Relaxed point defects in MgCd4Te5 (I-4m2)

Each is one defect in a periodic cell, named by the atoms that it adds and removes. Nearby atoms may have rearranged, and its site needn't be the most stable one. Unless it was free, the lattice is the bulk crystal's, which may come from another functional.

Cd in place of one Te atom (Cd21Mg5Te24, charge -2), relaxed in r2SCAN+rVV10:
50
Lattice="9.2074 4.6037 0 4.6037 -9.2074 0 2.3018 2.3018 -16.2238" pbc="T T T"
Mg 6.935 2.345 -16.207
Te 6.95 -0.015 -14.752
Te 11.559 -0.001 -14.678
Te 11.36 4.67 -14.75
Te 11.567 -4.567 -14.606
Te 6.873 -4.543 -14.632
Cd 4.536 0.109 -13.264
Cd 9.237 0.093 -13.052
Cd 9.213 -4.489 -13
Cd 13.803 -0.04 -12.882
Cd 9.237 4.784 -12.826
Te 4.453 -2.13 -11.6
Te 4.747 2.312 -11.553
Te 9.323 -2.171 -11.392
Te 9.264 2.352 -11.357
Te 14.08 -2.204 -11.106
Cd 6.826 -2.108 -10.038
Cd 11.574 2.198 -9.662
Cd 6.945 2.462 -9.728
Cd 11.629 -2.278 -9.642
Cd 7.672 -6.653 -9.275
Cd 6.314 -4.269 -8.604
Te 6.872 0.078 -8.176
Te 2.246 -0.024 -8.143
Te 11.195 -4.562 -8.014
Te 11.76 -0.021 -7.936
Cd 8.202 -5.276 -6.777
Cd 9.253 -0.147 -6.59
Cd 9.045 4.55 -6.615
Cd 4.556 -0.116 -6.502
Cd 5.249 -4.684 -6.126
Te 9.044 -2.586 -5.134
Te 9.17 2.219 -4.935
Te 13.7 -2.478 -4.763
Te 4.56 2.154 -4.772
Te 4.512 -2.302 -4.717
Cd 11.239 -2.372 -3.387
Cd 6.945 -2.285 -3.296
Cd 6.834 -7.035 -3.19
Cd 2.181 -2.29 -3.184
Cd 6.927 2.284 -3.241
Te 6.888 -4.637 -1.625
Te 11.426 -4.601 -1.607
Te 11.445 -0.08 -1.64
Te 6.92 -0.022 -1.571
Te 2.257 -0.043 -1.442
Mg 4.569 -4.624 -0.094
Mg 9.155 -4.621 -0.007
Mg 13.701 -4.507 -0.014
Mg 9.209 0.008 -0.001

Cd in place of one Te atom (Cd21Mg5Te24, charge -4), relaxed in r2SCAN+rVV10:
50
Lattice="9.2074 4.6037 0 4.6037 -9.2074 0 2.3018 2.3018 -16.2238" pbc="T T T"
Mg 16.035 -2.261 -16.218
Te 11.462 -4.637 -14.717
Te 6.926 -0.033 -14.716
Te 11.572 0.012 -14.68
Te 11.458 4.615 -14.718
Te 6.874 -4.585 -14.629
Cd 9.203 -4.608 -12.952
Cd 4.567 -0.093 -13.044
Cd 9.233 0.001 -13.039
Cd 9.139 4.624 -13.006
Cd 13.797 -0.028 -12.844
Te 4.682 2.236 -11.463
Te 9.334 -2.255 -11.415
Te 9.277 2.289 -11.386
Te 14.016 -2.392 -11.328
Te 4.77 -2.278 -11.317
Cd 11.668 -2.297 -9.716
Cd 11.623 2.158 -9.705
Cd 6.947 2.501 -9.74
Cd 7.405 -6.615 -9.222
Cd 7.533 -2.48 -9.087
Cd 5.6 -4.505 -9.03
Te 2.297 -0.092 -8.142
Te 6.829 0.186 -8.125
Te 11.306 -4.521 -8.021
Te 11.587 -0.059 -7.956
Cd 8.034 -4.588 -7.275
Cd 9.125 4.583 -6.617
Cd 9.154 -0.071 -6.518
Cd 4.551 0.076 -6.419
Cd 5.355 -4.676 -6.266
Te 9.119 -2.476 -5.002
Te 4.539 2.505 -4.977
Te 9.149 2.284 -4.864
Te 13.721 -2.425 -4.761
Te 4.523 -2.245 -4.776
Cd 6.927 -6.958 -3.306
Cd 6.922 -2.263 -3.303
Cd 11.315 -2.327 -3.3
Cd 6.766 2.28 -3.319
Cd 2.217 -2.248 -3.213
Te 6.893 -4.612 -1.611
Te 11.452 -4.627 -1.569
Te 6.907 -0.001 -1.569
Te 11.502 -0.008 -1.599
Te 2.252 0.028 -1.507
Mg 4.607 -4.637 -0.045
Mg 9.167 -4.609 -0.011
Mg 4.6 -0.036 -0.035
Mg 9.22 0.008 -0.026

Cd in place of one Te atom (Cd21Mg5Te24, charge -3, atomic moments summing to 0.5 μB), relaxed in r2SCAN+rVV10:
50
Lattice="9.2074 4.6037 0 4.6037 -9.2074 0 2.3018 2.3018 -16.2238" pbc="T T T"
Te 11.378 4.654 -14.758
Te 11.483 -4.597 -14.661
Te 6.944 -0.02 -14.737
Te 11.559 0.001 -14.662
Te 6.871 -4.56 -14.625
Cd 4.528 0.063 -13.217
Cd 9.227 0.055 -13.027
Cd 9.186 -4.529 -12.947
Cd 13.803 -0.033 -12.854
Cd 9.157 4.729 -12.927
Te 4.578 -2.142 -11.53
Te 4.711 2.273 -11.51
Te 9.304 -2.199 -11.365
Te 9.272 2.338 -11.373
Te 14.049 -2.297 -11.208
Cd 11.65 -2.299 -9.673
Cd 6.938 -2.213 -9.724
Cd 11.615 2.159 -9.705
Cd 6.949 2.473 -9.743
Cd 7.572 -6.744 -9.209
Cd 6.006 -4.527 -8.827
Te 2.261 -0.125 -8.107
Te 6.885 0.145 -8.121
Te 11.211 -4.55 -8.022
Te 11.762 -0.043 -7.957
Cd 8.126 -4.957 -6.929
Cd 9.283 -0.108 -6.579
Cd 9.047 4.569 -6.606
Cd 4.565 -0.021 -6.456
Cd 5.325 -4.648 -6.17
Te 9.103 -2.511 -5.067
Te 9.163 2.245 -4.904
Te 4.577 2.329 -4.871
Te 13.724 -2.44 -4.769
Te 4.531 -2.266 -4.732
Cd 6.897 -7.008 -3.254
Cd 6.952 -2.274 -3.296
Cd 11.298 -2.335 -3.341
Cd 6.868 2.271 -3.257
Cd 2.196 -2.272 -3.201
Te 6.895 -4.629 -1.628
Te 11.437 -4.606 -1.591
Te 6.922 -0.023 -1.556
Te 11.479 -0.036 -1.608
Te 2.258 -0.012 -1.477
Mg 4.599 -4.627 -0.069
Mg 9.159 -4.608 -0.009
Mg 13.717 -4.52 -0.014
Mg 4.616 0.009 -0.007
Mg 9.22 0 -0.001

One interstitial Mg atom (Cd40Mg11Te50, charge +2), relaxed in r2SCAN+rVV10:
101
Lattice="13.8111 -4.6037 0 -4.6037 -13.8111 0 2.3018 2.3018 -16.2238" pbc="T T T"
Mg 2.311 -11.51 -16.214
Mg 6.905 -11.514 -16.207
Mg 11.504 -11.521 -16.215
Mg 2.308 -6.914 -16.22
Mg 6.902 -6.916 -16.22
Mg 6.909 -2.308 -16.22
Te 2.308 -9.208 -14.653
Te 6.897 -9.214 -14.651
Te 11.479 -9.199 -14.653
Te 2.322 -4.592 -14.655
Te 6.898 -4.61 -14.662
Te 11.468 -4.608 -14.68
Te 2.343 -0.008 -14.677
Te 6.915 -0.005 -14.66
Te 6.895 -13.834 -14.644
Te 11.525 -13.833 -14.643
Cd 13.81 -4.618 -13.176
Cd 9.209 -13.717 -13.081
Cd -0.004 -4.755 -13.123
Cd 4.593 -13.793 -13.009
Cd 0.023 -9.199 -13.018
Cd 4.601 -9.216 -13.01
Cd 9.179 -9.24 -13.011
Cd 4.618 -4.635 -13.008
Cd 9.181 -4.615 -13.022
Cd 4.631 -0.004 -13.022
Te 9.212 -16.141 -11.357
Te 0.042 -11.511 -11.397
Te 4.611 -11.512 -11.373
Te 0.006 -6.912 -11.353
Te 4.603 -6.919 -11.375
Te 9.164 -6.919 -11.4
Te 13.808 -6.903 -11.366
Te 4.635 -2.309 -11.4
Te 9.181 -2.309 -11.401
Te 9.206 -11.525 -11.35
Cd 2.329 -11.494 -9.736
Cd 6.892 -11.488 -9.736
Cd 11.512 -11.512 -9.743
Cd -2.177 -11.407 -9.731
Cd 11.388 -7.016 -9.739
Cd 2.32 -6.932 -9.742
Cd 6.881 -6.93 -9.734
Mg 13.816 -4.625 -9.727
Cd 2.411 -2.421 -9.734
Cd 6.908 -2.307 -9.731
Cd 11.395 -2.194 -9.726
Te 2.307 -13.81 -8.126
Te 6.909 -13.774 -8.077
Te -2.297 -9.18 -8.075
Te 2.308 -9.213 -8.103
Te 6.897 -9.209 -8.095
Te 11.507 -9.242 -8.074
Te 2.303 -4.649 -8.078
Te 6.906 -4.614 -8.125
Te 11.521 -4.606 -8.104
Te 2.295 -0.009 -8.104
Cd 4.593 -13.789 -6.458
Cd 0.029 -9.199 -6.462
Cd 4.6 -9.211 -6.461
Cd 9.182 -9.222 -6.462
Cd 4.618 -4.633 -6.459
Cd 9.21 -13.787 -6.447
Cd 0 -4.633 -6.448
Cd 9.062 -4.601 -6.351
Cd 0.153 -13.819 -6.349
Cd 13.815 -4.604 -6.294
Te 9.21 -16.073 -4.8
Te -0.008 -11.493 -4.824
Te 4.599 -11.506 -4.83
Te 9.203 -11.503 -4.821
Te -0.003 -6.919 -4.821
Te 4.602 -6.917 -4.833
Te 9.216 -6.928 -4.827
Te -0.001 -2.345 -4.803
Te 4.592 -2.334 -4.828
Te 9.217 -2.276 -4.825
Cd 6.903 -16.111 -3.165
Cd -2.29 -11.511 -3.167
Cd 2.314 -11.518 -3.186
Cd 6.898 -11.515 -3.195
Cd 11.506 -11.525 -3.193
Cd 2.305 -6.923 -3.198
Cd 6.894 -6.914 -3.197
Cd 11.499 -6.915 -3.172
Cd 2.304 -2.314 -3.166
Cd 6.903 -2.303 -3.184
Te -2.291 -13.819 -1.553
Te 2.307 -13.82 -1.553
Te 2.3 -9.217 -1.557
Te 6.895 -9.213 -1.564
Te 11.506 -9.223 -1.558
Te 2.31 -4.624 -1.56
Te 6.901 -4.611 -1.568
Te 11.511 -4.61 -1.554
Te 6.902 -13.809 -1.543
Te -2.304 -9.21 -1.54
Mg 9.197 -9.216 -0.024
Mg 0.004 -4.614 -0.024
Mg 9.2 -4.6 -0.018
Mg 0.007 -0.002 -0.014

One interstitial Cd atom (Cd41Mg10Te50, charge +2), relaxed in r2SCAN+rVV10:
101
Lattice="13.8111 -4.6037 0 -4.6037 -13.8111 0 2.3018 2.3018 -16.2238" pbc="T T T"
Mg 6.891 -11.487 -16.221
Mg 11.508 -11.504 -16.217
Mg -2.21 -11.426 -16.217
Mg 2.314 -6.921 -16.221
Mg 2.377 -2.391 -16.219
Te 2.309 -9.208 -14.66
Te 6.897 -9.198 -14.66
Te 6.885 -4.602 -14.682
Te 6.926 0.002 -14.685
Te 6.914 -13.776 -14.64
Te 11.515 -13.786 -14.638
Te 11.501 -9.219 -14.641
Te 2.288 -4.633 -14.64
Te 11.456 -4.592 -14.623
Te 2.35 -0.003 -14.616
Cd 4.61 -13.783 -13.01
Cd 9.214 -13.777 -13.003
Cd 0.026 -9.192 -13.019
Cd 4.603 -9.207 -13.015
Cd 9.181 -9.219 -13.019
Cd -0.012 -4.634 -13.003
Cd 4.593 -4.636 -13.012
Cd 8.979 -4.598 -12.842
Cd 13.806 -4.603 -12.842
Cd 4.835 -0.012 -12.843
Te 9.21 -16.067 -11.356
Te 0.001 -11.48 -11.366
Te 4.607 -11.5 -11.38
Te 9.21 -11.496 -11.369
Te 13.808 -6.95 -11.355
Te 0.004 -6.915 -11.37
Te 4.606 -6.915 -11.377
Te 9.212 -6.937 -11.36
Te 4.595 -2.349 -11.359
Te 9.214 -2.261 -11.358
Cd -2.293 -11.51 -9.722
Cd 2.323 -11.5 -9.734
Cd 6.907 -11.499 -9.748
Cd 11.513 -11.511 -9.75
Cd 2.305 -6.91 -9.746
Cd 6.888 -6.911 -9.732
Cd 11.504 -6.906 -9.718
Cd 2.295 -2.311 -9.711
Cd 6.904 -2.3 -9.711
Cd 11.515 -2.293 -9.714
Te 2.297 -13.802 -8.112
Te 6.9 -13.798 -8.11
Te -2.291 -9.201 -8.113
Te 2.309 -9.203 -8.114
Te 6.893 -9.209 -8.11
Te 11.505 -9.215 -8.115
Te 2.304 -4.616 -8.109
Te 6.896 -4.609 -8.11
Te 11.507 -4.601 -8.111
Te 2.313 -0.001 -8.113
Cd 0.004 -13.808 -6.472
Cd 4.597 -13.792 -6.486
Cd 9.212 -13.808 -6.511
Cd 0.013 -9.224 -6.492
Cd 4.598 -9.205 -6.474
Cd 9.2 -9.201 -6.51
Cd -0.005 -4.61 -6.505
Cd 4.597 -4.604 -6.473
Cd 9.202 -4.601 -6.501
Cd 13.815 -4.609 -6.51
Te 9.249 -16.119 -4.869
Te 9.163 -11.501 -4.864
Te 0.03 -6.902 -4.862
Te 4.589 -6.904 -4.85
Te 9.163 -6.904 -4.865
Te 0.045 -2.304 -4.87
Te 4.608 -2.301 -4.854
Te 9.172 -2.306 -4.861
Te 0.004 -11.507 -4.847
Te 4.59 -11.507 -4.846
Cd 6.912 -15.887 -3.382
Cd 11.502 -11.739 -3.383
Cd 11.511 -6.903 -3.378
Cd -2.276 -11.518 -3.212
Cd 2.297 -11.511 -3.208
Cd 6.873 -11.501 -3.211
Cd 2.311 -6.932 -3.199
Cd 6.872 -6.896 -3.217
Cd 2.329 -2.309 -3.215
Cd 6.887 -2.277 -3.204
Te -2.274 -13.82 -1.579
Te 2.306 -13.806 -1.564
Te 11.5 -9.259 -1.603
Te 2.294 -9.218 -1.563
Te 6.871 -9.197 -1.582
Te 2.315 -4.611 -1.581
Te 6.889 -4.596 -1.583
Te 11.518 -4.548 -1.603
Te 6.904 -13.793 -1.543
Te -2.303 -9.227 -1.542
Mg 0.019 -13.793 -0.002
Mg 9.113 -9.281 0
Mg 4.583 -9.218 -0.002
Cd 11.511 -6.906 -0.004
Mg 4.603 -4.603 -0.008
Mg 9.131 -4.506 0.001

One Cd vacancy (Cd39Mg10Te50, charge -2), relaxed in r2SCAN+rVV10:
99
Lattice="13.8111 -4.6037 0 -4.6037 -13.8111 0 2.3018 2.3018 -16.2238" pbc="T T T"
Mg 11.514 -11.552 -16.196
Mg -2.295 -11.504 -16.176
Mg 2.295 -11.508 -16.217
Mg 2.286 -6.914 -16.216
Mg 11.522 -6.897 -16.21
Mg 2.303 -2.258 -16.184
Mg 6.898 -2.278 -16.212
Mg 11.519 -2.293 -16.214
Te 6.898 -9.213 -14.668
Te 11.509 -9.215 -14.669
Te 2.298 -4.599 -14.666
Te 6.91 -4.602 -14.669
Te 6.923 -13.815 -14.637
Te 11.502 -13.819 -14.604
Te 2.274 -9.212 -14.644
Te 11.536 -4.594 -14.648
Te 2.306 0.018 -14.606
Te 6.884 0.013 -14.637
Cd 4.603 -13.811 -13.008
Cd 4.586 -9.228 -13.01
Cd 9.205 -9.24 -13.007
Cd -0.003 -4.606 -12.987
Cd 4.603 -4.575 -13.005
Cd 9.222 -4.588 -13.012
Cd 9.193 -13.96 -12.896
Cd 0.004 -9.36 -12.905
Cd 13.803 -4.45 -12.904
Cd 4.615 0.152 -12.897
Te 4.58 -11.513 -11.358
Te 9.215 -11.531 -11.379
Te -0.017 -6.926 -11.391
Te 4.601 -6.904 -11.389
Te 9.213 -6.913 -11.39
Te 13.83 -6.887 -11.395
Te 4.6 -2.28 -11.382
Te 9.232 -2.301 -11.362
Te 9.464 -16.113 -11.179
Te -0.257 -11.508 -11.178
Cd 2.169 -11.511 -9.827
Cd 11.537 -6.907 -9.751
Cd 11.64 -2.302 -9.828
Cd 11.511 -11.642 -9.669
Cd 6.908 -11.536 -9.747
Cd 2.277 -6.907 -9.749
Cd 6.907 -6.909 -9.749
Cd 6.905 -2.276 -9.748
Cd 2.302 -2.167 -9.673
Te -2.302 -9.463 -8.315
Te 2.304 0.26 -8.322
Te 2.286 -13.793 -8.104
Te 6.926 -13.83 -8.104
Te 2.282 -9.214 -8.116
Te 6.9 -9.214 -8.107
Te 11.512 -9.233 -8.136
Te 2.298 -4.576 -8.138
Te 6.909 -4.601 -8.11
Te 11.529 -4.6 -8.121
Cd -0.152 -13.824 -6.597
Cd 9.36 -13.802 -6.595
Cd -0.148 -9.192 -6.6
Cd 13.961 -4.62 -6.608
Cd 4.606 -13.813 -6.509
Cd 4.573 -9.207 -6.488
Cd 9.225 -9.224 -6.486
Cd 0 -4.603 -6.49
Cd 4.584 -4.589 -6.489
Cd 9.236 -4.609 -6.493
Te 9.219 -16.12 -4.913
Te -0.017 -11.508 -4.91
Te 9.213 -11.537 -4.863
Te -0.016 -6.923 -4.872
Te 0.005 -2.28 -4.876
Te 4.59 -2.277 -4.865
Te 4.599 -11.512 -4.842
Te 4.594 -6.898 -4.842
Te 9.21 -6.914 -4.841
Te 9.213 -2.304 -4.844
Cd -2.305 -11.519 -3.269
Cd 2.252 -11.515 -3.251
Cd 6.955 -16.128 -3.249
Cd 6.915 -11.531 -3.222
Cd 11.509 -11.516 -3.215
Cd 2.271 -6.902 -3.217
Cd 6.903 -6.904 -3.208
Cd 11.533 -6.901 -3.217
Cd 2.292 -2.292 -3.22
Cd 6.895 -2.295 -3.23
Te -2.311 -13.801 -1.568
Te 2.299 -13.808 -1.568
Te 6.915 -13.833 -1.567
Te -2.31 -9.227 -1.576
Te 2.289 -9.217 -1.572
Te 6.913 -9.219 -1.566
Te 11.521 -9.207 -1.563
Te 2.293 -4.598 -1.562
Te 6.904 -4.595 -1.562
Te 11.524 -4.602 -1.561
Mg 4.608 -13.832 0.001
Mg 4.597 -9.211 -0.008

One Mg vacancy (Cd40Mg9Te50, charge -2), relaxed in r2SCAN+rVV10:
99
Lattice="13.8111 -4.6037 0 -4.6037 -13.8111 0 2.3018 2.3018 -16.2238" pbc="T T T"
Mg 11.512 -11.603 -16.164
Mg 6.913 -11.526 -16.218
Mg 6.904 -2.282 -16.22
Mg 2.303 -2.205 -16.165
Te 11.508 -14.001 -14.843
Te 2.305 0.196 -14.848
Te 2.286 -9.209 -14.658
Te 11.512 -9.215 -14.677
Te 2.298 -4.593 -14.675
Te 6.909 -4.601 -14.652
Te 11.526 -4.599 -14.663
Te 6.923 -13.823 -14.649
Te 6.904 -9.206 -14.65
Te 6.894 0.013 -14.649
Cd 9.356 -13.798 -13.126
Cd -0.147 -9.194 -13.133
Cd 13.958 -4.618 -13.139
Cd 4.457 -0.012 -13.13
Cd 4.607 -13.815 -13.04
Cd 4.575 -9.21 -13.021
Cd 9.226 -9.223 -13.015
Cd -0.001 -4.605 -13.017
Cd 4.587 -4.59 -13.018
Cd 9.237 -4.606 -13.024
Te 9.223 -16.117 -11.446
Te -0.014 -11.507 -11.444
Te 4.604 -11.515 -11.374
Te 9.216 -11.533 -11.391
Te -0.007 -6.925 -11.402
Te 4.602 -6.901 -11.376
Te 9.218 -6.911 -11.374
Te 13.82 -6.886 -11.405
Te 4.599 -2.279 -11.397
Te 9.22 -2.305 -11.375
Cd -2.303 -11.516 -9.802
Cd 2.254 -11.512 -9.789
Cd 6.918 -11.527 -9.752
Cd 2.279 -6.896 -9.754
Cd 2.298 -2.291 -9.757
Cd 6.9 -2.295 -9.764
Cd 11.565 -2.313 -9.78
Cd 11.515 -11.512 -9.749
Cd 6.909 -6.903 -9.744
Cd 11.538 -6.899 -9.748
Te 2.3 -13.804 -8.119
Te 6.917 -13.83 -8.111
Te 11.5 -13.826 -8.12
Te 2.291 -9.212 -8.125
Te 6.911 -9.215 -8.112
Te 11.525 -9.205 -8.107
Te 2.296 -4.595 -8.109
Te 6.91 -4.595 -8.11
Te 11.531 -4.599 -8.104
Te 2.294 0.012 -8.112
Cd -0.004 -13.816 -6.471
Cd 4.606 -13.836 -6.477
Cd -0.013 -9.218 -6.473
Cd 4.594 -9.211 -6.485
Cd 9.219 -9.2 -6.465
Cd 4.601 -4.582 -6.468
Cd 9.22 -4.596 -6.466
Cd 9.213 -13.864 -6.443
Cd 0.005 -4.556 -6.434
Cd 13.823 -4.603 -6.421
Te 4.596 -11.516 -4.85
Te 9.207 -11.518 -4.851
Te -0.005 -6.905 -4.85
Te 9.208 -16.128 -4.78
Te -0.022 -11.515 -4.834
Te 4.605 -6.905 -4.849
Te 9.232 -6.9 -4.833
Te 0.007 -2.288 -4.781
Te 4.586 -2.295 -4.823
Te 9.228 -2.306 -4.82
Cd 2.286 -11.529 -3.208
Cd 6.903 -11.541 -3.203
Cd 11.507 -11.513 -3.182
Cd 2.298 -6.883 -3.2
Cd 6.92 -6.892 -3.21
Cd 6.907 -2.302 -3.206
Cd 6.896 -16.26 -3.088
Cd -2.285 -11.66 -3.096
Cd 11.501 -6.76 -3.098
Cd 2.32 -2.16 -3.087
Te 6.911 -13.83 -1.565
Te -2.312 -9.227 -1.575
Te 2.303 -9.21 -1.571
Te 6.909 -9.213 -1.575
Te 11.524 -9.195 -1.578
Te 2.301 -4.592 -1.565
Te 6.917 -4.603 -1.552
Te 2.295 -13.815 -1.548
Te -2.49 -13.813 -1.381
Te 11.703 -4.61 -1.381
Mg -0.092 -13.811 -0.058
Mg 9.304 -4.602 -0.061
Mg -0.018 -9.212 -0.003
Mg 4.607 -9.206 0
Mg 9.229 -9.201 -0.007
